Relaxed structures: P-4m2 AlInP2(100) [zincblende (110)] on P63/mmc K3P(0001)

5 cells of AlInP2(100) on 4 of K3P(0001), with [001] along [11-20]; the film is strained by −0.8% and −2.3% in the plane and +1.0% along its normal. The learned potential PET-MAD placed the film on the substrate, for up to three pairs of terminations. DFT then relaxed up to 6 Å on each side of the interface, with the rest of the substrate held and the rest of the film rigid, and the same atoms of each slab alone.

The interface (25 Al, 25 In, 60 K and 70 P atoms), relaxed in r2SCAN+rVV10:
180
Lattice="5.6418 0 0 0 19.5437 0 0 0 57.6" pbc="T T F"
K 0.009 3.259 6.846
K 2.83 8.145 6.846
K 0.009 13.031 6.846
K 2.83 17.917 6.846
K 0.009 -0.001 8.589
P 2.817 1.619 8.605
K 2.83 4.884 8.589
P 5.638 6.505 8.605
K 0.009 9.77 8.589
P 2.817 11.39 8.605
K 2.83 14.656 8.589
P 5.638 16.276 8.605
K 5.641 3.256 10.298
K 2.82 8.141 10.298
K 5.641 13.027 10.298
K 2.82 17.913 10.298
K 2.821 1.629 11.928
K 0 6.515 11.928
K 2.821 11.4 11.928
K 0 16.286 11.928
K 0 0 13.611
P 0 3.257 13.611
K 2.821 4.886 13.611
P 2.821 8.143 13.611
K 0 9.772 13.611
P 0 13.029 13.611
K 2.821 14.658 13.611
P 2.821 17.915 13.611
K 2.821 1.629 15.295
K 0 6.515 15.295
K 2.821 11.4 15.295
K 0 16.286 15.295
K 0 3.257 16.912
K 2.821 8.143 16.912
K 0 13.029 16.912
K 2.821 17.915 16.912
K 0 0 18.595
P 2.821 1.629 18.595
K 2.821 4.886 18.595
P 0 6.515 18.595
K 0 9.772 18.595
P 2.821 11.4 18.595
K 2.821 14.658 18.595
P 0 16.286 18.595
K 0 3.257 20.278
K 2.821 8.143 20.278
K 0 13.029 20.278
K 2.821 17.915 20.278
K 2.821 1.629 21.895
K 0 6.515 21.895
K 2.821 11.4 21.895
K 0 16.286 21.895
K 0 0 23.578
P 0 3.257 23.578
K 2.821 4.886 23.578
P 2.821 8.143 23.578
K 0 9.772 23.578
P 0 13.029 23.578
K 2.821 14.658 23.578
P 2.821 17.915 23.578
K 2.821 1.629 25.262
K 0 6.515 25.262
K 2.821 11.4 25.262
K 0 16.286 25.262
K 2.624 18.104 26.824
K 5.593 12.717 26.988
K 2.556 8.156 27.139
K 0.153 3.145 27.232
P 2.831 1.393 28.209
P 2.433 11.255 28.322
K 3.317 14.595 28.962
K 5.572 0.2 29.136
K 5.105 9.882 29.238
P 0.571 6.317 29.263
P 0.382 16.406 29.307
K 3.31 4.677 29.358
K 2.997 17.856 30.003
K 2.095 8.892 30.705
K 1.642 12.87 30.884
K 2.27 1.823 31.11
In 0.267 5.688 31.731
In 0.055 16.959 31.853
P 3.799 15.28 32.245
P 4.279 3.736 32.327
P 4.112 7.393 32.335
P 4.058 11.358 32.343
P 4.259 19.123 32.376
In 5.347 1.663 33.036
In 5.28 9.355 33.095
In 5.119 13.454 33.123
P 1.53 5.522 34.135
P 1.447 17.253 34.149
Al 3.014 3.713 34.324
Al 2.948 19.084 34.321
P 1.774 1.633 34.412
Al 2.976 7.333 34.378
Al 2.867 11.372 34.406
P 1.579 13.363 34.432
Al 2.832 15.402 34.378
P 1.681 9.36 34.455
In 0.181 5.498 36.292
In 0.126 17.262 36.324
In 0.119 1.607 36.397
P 4.191 3.584 36.404
P 4.184 7.42 36.425
P 4.158 11.374 36.408
P 4.141 15.324 36.385
P 4.158 19.185 36.394
In 0.077 9.394 36.451
In 0.053 13.353 36.474
P 1.61 1.603 38.417
Al 2.92 3.56 38.417
P 1.61 5.512 38.417
Al 2.92 7.469 38.417
P 1.61 9.421 38.417
Al 2.92 11.377 38.417
P 1.61 13.329 38.417
Al 2.92 15.286 38.417
P 1.61 17.238 38.417
Al 2.92 19.195 38.417
In 0.102 1.613 40.438
P 4.17 3.571 40.438
In 0.102 5.522 40.438
P 4.17 7.479 40.438
In 0.102 9.431 40.438
P 4.17 11.388 40.438
In 0.102 13.339 40.438
P 4.17 15.297 40.438
In 0.102 17.248 40.438
P 4.17 19.205 40.438
P 1.61 1.603 42.458
Al 2.92 3.56 42.458
P 1.61 5.512 42.458
Al 2.92 7.469 42.458
P 1.61 9.421 42.458
Al 2.92 11.377 42.458
P 1.61 13.329 42.458
Al 2.92 15.286 42.458
P 1.61 17.238 42.458
Al 2.92 19.195 42.458
In 0.102 1.613 44.479
P 4.17 3.571 44.479
In 0.102 5.522 44.479
P 4.17 7.479 44.479
In 0.102 9.431 44.479
P 4.17 11.388 44.479
In 0.102 13.339 44.479
P 4.17 15.297 44.479
In 0.102 17.248 44.479
P 4.17 19.205 44.479
P 1.58 1.618 46.531
Al 2.899 3.573 46.468
P 1.58 5.527 46.531
Al 2.899 7.481 46.468
P 1.58 9.435 46.531
Al 2.899 11.39 46.468
P 1.58 13.344 46.531
Al 2.899 15.299 46.468
P 1.58 17.253 46.531
Al 2.899 19.208 46.468
P 4.194 3.57 48.459
P 4.194 7.479 48.459
P 4.194 11.388 48.459
P 4.194 15.296 48.459
P 4.194 19.205 48.459
In 0.122 1.615 48.641
In 0.122 5.524 48.641
In 0.122 9.433 48.641
In 0.122 13.341 48.641
In 0.122 17.25 48.641
Al 2.542 3.574 50.105
Al 2.542 7.482 50.105
Al 2.542 11.391 50.105
Al 2.542 15.3 50.105
Al 2.542 19.209 50.105
P 1.497 1.617 50.801
P 1.497 5.526 50.801
P 1.497 9.435 50.801
P 1.497 13.343 50.801
P 1.497 17.252 50.801

The strained slab of P-4m2 AlInP2(100) [zincblende (110)] alone (25 Al, 25 In and 50 P atoms), relaxed in r2SCAN+rVV10:
100
Lattice="5.6418 0 0 0 19.5437 0 0 0 32" pbc="T T F"
P 3.982 3.554 6.694
P 3.982 7.463 6.694
P 3.981 11.371 6.693
P 3.982 15.28 6.693
P 3.982 19.189 6.693
In 5.357 1.599 7.271
In 5.357 5.508 7.271
In 5.357 9.417 7.271
In 5.357 13.326 7.271
In 5.357 17.234 7.271
Al 2.938 3.554 8.814
Al 2.938 7.463 8.814
Al 2.937 11.371 8.814
Al 2.937 15.28 8.814
Al 2.938 19.189 8.814
P 1.615 1.599 8.875
P 1.615 5.508 8.875
P 1.615 9.417 8.875
P 1.615 13.326 8.875
P 1.615 17.234 8.875
In 0.103 1.6 10.918
P 4.163 3.554 10.884
In 0.103 5.508 10.918
P 4.163 7.463 10.884
In 0.103 9.417 10.918
P 4.163 11.372 10.884
In 0.103 13.326 10.918
P 4.163 15.28 10.884
In 0.103 17.235 10.918
P 4.163 19.189 10.884
P 1.626 1.596 12.917
Al 2.935 3.553 12.917
P 1.626 5.505 12.917
Al 2.935 7.462 12.917
P 1.626 9.414 12.917
Al 2.935 11.37 12.917
P 1.626 13.322 12.917
Al 2.935 15.279 12.917
P 1.626 17.231 12.917
Al 2.935 19.188 12.917
In 0.117 1.606 14.938
P 4.186 3.563 14.938
In 0.117 5.515 14.938
P 4.186 7.472 14.938
In 0.117 9.424 14.938
P 4.186 11.381 14.938
In 0.117 13.332 14.938
P 4.186 15.29 14.938
In 0.117 17.241 14.938
P 4.186 19.198 14.938
P 1.626 1.596 16.958
Al 2.935 3.553 16.958
P 1.626 5.505 16.958
Al 2.935 7.462 16.958
P 1.626 9.414 16.958
Al 2.935 11.37 16.958
P 1.626 13.322 16.958
Al 2.935 15.279 16.958
P 1.626 17.231 16.958
Al 2.935 19.188 16.958
In 0.117 1.606 18.979
P 4.186 3.563 18.979
In 0.117 5.515 18.979
P 4.186 7.472 18.979
In 0.117 9.424 18.979
P 4.186 11.381 18.979
In 0.117 13.332 18.979
P 4.186 15.29 18.979
In 0.117 17.241 18.979
P 4.186 19.198 18.979
P 1.595 1.611 21.03
Al 2.915 3.566 20.968
P 1.595 5.52 21.03
Al 2.915 7.474 20.968
P 1.595 9.428 21.03
Al 2.915 11.383 20.968
P 1.595 13.337 21.03
Al 2.915 15.292 20.968
P 1.595 17.246 21.03
Al 2.915 19.201 20.968
P 4.209 3.563 22.959
P 4.209 7.472 22.959
P 4.209 11.381 22.959
P 4.209 15.289 22.959
P 4.209 19.198 22.959
In 0.137 1.608 23.141
In 0.137 5.517 23.141
In 0.137 9.426 23.141
In 0.137 13.334 23.141
In 0.137 17.243 23.141
Al 2.557 3.566 24.605
Al 2.557 7.475 24.605
Al 2.557 11.384 24.605
Al 2.557 15.293 24.605
Al 2.557 19.201 24.605
P 1.513 1.61 25.301
P 1.513 5.519 25.301
P 1.513 9.428 25.301
P 1.513 13.336 25.301
P 1.513 17.245 25.301

The interface (25 Al, 25 In, 60 K and 70 P atoms), relaxed in r2SCAN+rVV10:
180
Lattice="5.6418 0 0 0 19.5437 0 0 0 60.48" pbc="T T F"
K 0.009 3.259 7.903
K 2.83 8.145 7.903
K 0.009 13.031 7.903
K 2.83 17.917 7.903
K 0.009 -0.001 9.646
K 2.83 4.884 9.646
K 0.009 9.77 9.646
K 2.83 14.656 9.646
P 2.817 1.619 9.662
P 5.638 6.505 9.662
P 2.817 11.39 9.662
P 5.638 16.276 9.662
K 5.641 3.256 11.355
K 2.82 8.141 11.355
K 5.641 13.027 11.355
K 2.82 17.913 11.355
K 2.821 1.629 12.984
K 0 6.515 12.984
K 2.821 11.4 12.984
K 0 16.286 12.984
K 0 0 14.668
P 0 3.257 14.668
K 2.821 4.886 14.668
P 2.821 8.143 14.668
K 0 9.772 14.668
P 0 13.029 14.668
K 2.821 14.658 14.668
P 2.821 17.915 14.668
K 2.821 1.629 16.351
K 0 6.515 16.351
K 2.821 11.4 16.351
K 0 16.286 16.351
K 0 3.257 17.968
K 2.821 8.143 17.968
K 0 13.029 17.968
K 2.821 17.915 17.968
K 0 0 19.651
P 2.821 1.629 19.651
K 2.821 4.886 19.651
P 0 6.515 19.651
K 0 9.772 19.651
P 2.821 11.4 19.651
K 2.821 14.658 19.651
P 0 16.286 19.651
K 0 3.257 21.335
K 2.821 8.143 21.335
K 0 13.029 21.335
K 2.821 17.915 21.335
K 2.821 1.629 22.951
K 0 6.515 22.951
K 2.821 11.4 22.951
K 0 16.286 22.951
K 0 0 24.635
P 0 3.257 24.635
K 2.821 4.886 24.635
P 2.821 8.143 24.635
K 0 9.772 24.635
P 0 13.029 24.635
K 2.821 14.658 24.635
P 2.821 17.915 24.635
K 2.821 1.629 26.318
K 0 6.515 26.318
K 2.821 11.4 26.318
K 0 16.286 26.318
K 5.607 3.079 27.936
K 2.786 8.294 28.103
K 2.858 17.833 28.196
K 0.065 13.087 28.53
K 2.695 4.89 29.251
P 2.761 1.691 29.522
P 5.55 6.471 29.536
P 2.807 11.318 29.507
P 0.165 16.346 29.451
K 5.592 19.497 29.917
K 5.603 9.753 30.198
K 3.06 14.93 30.673
K 5.326 3.545 31.277
K 3.104 7.345 31.77
K 2.698 19.494 32.298
K 2.554 11.558 32.6
P 4.875 5.551 33.937
P 4.902 9.464 33.863
P 4.878 13.422 33.86
P 4.853 17.326 33.854
P 4.94 1.663 33.958
Al 0.198 15.377 34.647
Al 0.203 7.517 34.71
Al 0.179 3.626 34.839
Al 5.629 11.455 34.903
Al 0.119 19.221 34.857
In 3.515 1.668 36.135
In 3.513 5.578 36.134
In 3.523 9.517 36.108
In 3.512 13.4 36.097
In 3.527 17.283 36.098
P 1.926 3.623 36.337
P 1.92 7.546 36.274
P 1.877 11.449 36.255
P 1.888 15.352 36.255
P 1.927 19.243 36.299
P 4.958 1.661 38.232
P 4.955 5.583 38.232
P 4.955 9.48 38.22
P 4.944 13.403 38.216
P 4.948 17.297 38.221
Al 0.62 3.623 38.304
Al 0.638 7.532 38.279
Al 0.626 11.446 38.272
Al 0.633 15.35 38.275
Al 0.631 19.246 38.287
In 3.47 1.667 40.281
P 1.897 3.625 40.281
In 3.47 5.576 40.281
P 1.897 7.534 40.281
In 3.47 9.485 40.281
P 1.897 11.442 40.281
In 3.47 13.394 40.281
P 1.897 15.351 40.281
In 3.47 17.302 40.281
P 1.897 19.26 40.281
P 4.979 1.658 42.301
Al 0.646 3.614 42.301
P 4.979 5.566 42.301
Al 0.646 7.523 42.301
P 4.979 9.475 42.301
Al 0.646 11.432 42.301
P 4.979 13.384 42.301
Al 0.646 15.341 42.301
P 4.979 17.293 42.301
Al 0.646 19.249 42.301
In 3.47 1.667 44.322
P 1.897 3.625 44.321
In 3.47 5.576 44.322
P 1.897 7.534 44.321
In 3.47 9.485 44.322
P 1.897 11.442 44.321
In 3.47 13.394 44.322
P 1.897 15.351 44.321
In 3.47 17.302 44.322
P 1.897 19.26 44.321
P 4.979 1.658 46.342
Al 0.646 3.614 46.342
P 4.979 5.566 46.342
Al 0.646 7.523 46.342
P 4.979 9.475 46.342
Al 0.646 11.432 46.342
P 4.979 13.384 46.342
Al 0.646 15.341 46.342
P 4.979 17.293 46.342
Al 0.646 19.249 46.342
In 3.45 1.661 48.327
In 3.45 5.57 48.327
In 3.45 9.479 48.327
In 3.45 13.387 48.327
In 3.45 17.296 48.327
P 1.868 3.616 48.379
P 1.868 7.525 48.379
P 1.868 11.433 48.379
P 1.868 15.342 48.379
P 1.868 19.251 48.379
P 4.953 1.66 50.378
Al 0.625 3.615 50.441
P 4.953 5.569 50.378
Al 0.625 7.524 50.441
P 4.953 9.478 50.378
Al 0.625 11.432 50.441
P 4.953 13.386 50.378
Al 0.625 15.341 50.441
P 4.953 17.295 50.378
Al 0.625 19.25 50.441
In 3.045 1.661 51.966
In 3.045 5.57 51.966
In 3.045 9.479 51.966
In 3.045 13.387 51.966
In 3.045 17.296 51.966
P 1.684 3.615 52.56
P 1.684 7.524 52.56
P 1.684 11.432 52.56
P 1.684 15.341 52.56
P 1.684 19.25 52.56

The strained slab of P-4m2 AlInP2(100) [zincblende (110)] alone (25 Al, 25 In and 50 P atoms), relaxed in r2SCAN+rVV10:
100
Lattice="5.6418 0 0 0 19.5437 0 0 0 32" pbc="T T F"
P 4.829 1.665 6.701
P 4.829 5.574 6.701
P 4.829 9.483 6.7
P 4.828 13.392 6.7
P 4.828 17.3 6.7
Al 0.234 3.622 7.397
Al 0.234 7.531 7.397
Al 0.234 11.44 7.396
Al 0.234 15.348 7.396
Al 0.233 19.256 7.396
In 3.458 1.662 8.859
In 3.457 5.571 8.859
In 3.458 9.479 8.859
In 3.458 13.388 8.859
In 3.458 17.297 8.859
P 1.887 3.617 9.04
P 1.887 7.526 9.04
P 1.888 11.434 9.04
P 1.887 15.343 9.04
P 1.888 19.252 9.04
P 4.915 1.665 10.97
Al 0.592 3.619 11.033
P 4.915 5.574 10.97
Al 0.592 7.528 11.033
P 4.915 9.482 10.97
Al 0.592 11.437 11.032
P 4.915 13.391 10.97
Al 0.592 15.345 11.032
P 4.915 17.3 10.97
Al 0.592 19.254 11.032
In 3.438 1.66 13.021
P 1.865 3.618 13.021
In 3.438 5.569 13.021
P 1.865 7.526 13.021
In 3.438 9.478 13.021
P 1.865 11.435 13.021
In 3.438 13.386 13.021
P 1.865 15.344 13.021
In 3.438 17.295 13.021
P 1.865 19.253 13.021
P 4.947 1.65 15.041
Al 0.614 3.607 15.041
P 4.947 5.559 15.041
Al 0.614 7.516 15.041
P 4.947 9.468 15.041
Al 0.614 11.424 15.041
P 4.947 13.376 15.041
Al 0.614 15.333 15.041
P 4.947 17.285 15.041
Al 0.614 19.242 15.041
In 3.438 1.66 17.062
P 1.865 3.618 17.062
In 3.438 5.569 17.062
P 1.865 7.526 17.062
In 3.438 9.478 17.062
P 1.865 11.435 17.062
In 3.438 13.386 17.062
P 1.865 15.344 17.062
In 3.438 17.295 17.062
P 1.865 19.253 17.062
P 4.947 1.65 19.082
Al 0.614 3.607 19.082
P 4.947 5.559 19.082
Al 0.614 7.516 19.082
P 4.947 9.468 19.082
Al 0.614 11.424 19.082
P 4.947 13.376 19.082
Al 0.614 15.333 19.082
P 4.947 17.285 19.082
Al 0.614 19.242 19.082
In 3.418 1.654 21.067
P 1.836 3.608 21.119
In 3.418 5.563 21.067
P 1.836 7.517 21.119
In 3.418 9.471 21.067
P 1.836 11.426 21.119
In 3.418 13.38 21.067
P 1.836 15.335 21.119
In 3.418 17.289 21.067
P 1.836 19.244 21.119
P 4.921 1.653 23.118
P 4.921 5.561 23.118
P 4.921 9.47 23.118
P 4.921 13.379 23.118
P 4.921 17.288 23.118
Al 0.593 3.608 23.181
Al 0.593 7.516 23.181
Al 0.593 11.425 23.181
Al 0.593 15.334 23.181
Al 0.593 19.243 23.181
In 3.013 1.654 24.706
In 3.013 5.562 24.706
In 3.013 9.471 24.706
In 3.013 13.38 24.706
In 3.013 17.289 24.706
P 1.652 3.608 25.3
P 1.652 7.516 25.3
P 1.652 11.425 25.3
P 1.652 15.334 25.3
P 1.652 19.242 25.3
